Relaxed crystal structures

Be3P2 (Pmma), relaxed in r2SCAN+rVV10:
{"group": "Pmma", "cell": {"a": 7.187, "b": 3.536, "c": 5.187}, "sites": [["Be", "2e", 0.25, 0, 0.2411], ["Be", "4j", 0.9846, 0.5, 0.2497], ["P", "2a", 0, 0, 0], ["P", "2f", 0.25, 0.5, 0.4794]]}

Mg3Sb2 (I-42d), relaxed in r2SCAN+rVV10:
{"group": "I-42d", "cell": {"a": 6.713, "c": 12.957}, "sites": [["Mg", "4a", 0, 0, 0], ["Mg", "8c", 0, 0, 0.2598], ["Sb", "8d", 0.2381, 0.25, 0.125]]}

Be3P2 (P-421m), relaxed in r2SCAN+rVV10:
{"group": "P-42_1m", "cell": {"a": 5.786, "c": 3.79}, "sites": [["Be", "2a", 0, 0, 0], ["Be", "4e", 0.1386, 0.6386, 0.2523], ["P", "4e", 0.2717, 0.7717, 0.7405]]}

Be3P2 (P213), relaxed in r2SCAN+rVV10:
{"group": "P2_13", "cell": {"a": 6.433}, "sites": [["Be", "12b", 0.8078, 0.1266, 0.0503], ["P", "4a", 0.1463, 0.1463, 0.1463], ["P", "4a", 0.8527, 0.8527, 0.8527]]}

Be3N2 (P213), relaxed in r2SCAN+rVV10:
{"group": "P2_13", "cell": {"a": 5.129}, "sites": [["Be", "12b", 0.7845, 0.1243, 0.0279], ["N", "4a", 0.1303, 0.1303, 0.1303], ["N", "4a", 0.8448, 0.8448, 0.8448]]}

Be3P2 (R32), relaxed in r2SCAN+rVV10:
{"group": "R32", "cell": {"a": 5.6, "c": 6.903}, "sites": [["Be", "9e", 0.2585, 0, 0.5], ["P", "6c", 0, 0, 0.242]]}

Mg3Sb2 (P213), relaxed in r2SCAN+rVV10:
{"group": "P2_13", "cell": {"a": 8.354}, "sites": [["Mg", "12b", 0.7973, 0.1228, 0.0378], ["Sb", "4a", 0.1358, 0.1358, 0.1358], ["Sb", "4a", 0.8466, 0.8466, 0.8466]]}

Ca3Sb2 (P213), relaxed in r2SCAN+rVV10:
{"group": "P2_13", "cell": {"a": 9.145}, "sites": [["Ca", "12b", 0.7831, 0.1243, 0.0202], ["Sb", "4a", 0.1167, 0.1167, 0.1167], ["Sb", "4a", 0.8385, 0.8385, 0.8385]]}

Mg3Sb2 (R-3c), relaxed in r2SCAN+rVV10:
{"group": "R-3c", "cell": {"a": 7.346, "c": 17.446}, "sites": [["Mg", "18e", 0.2639, 0, 0.25], ["Sb", "12c", 0, 0, 0.3764]]}
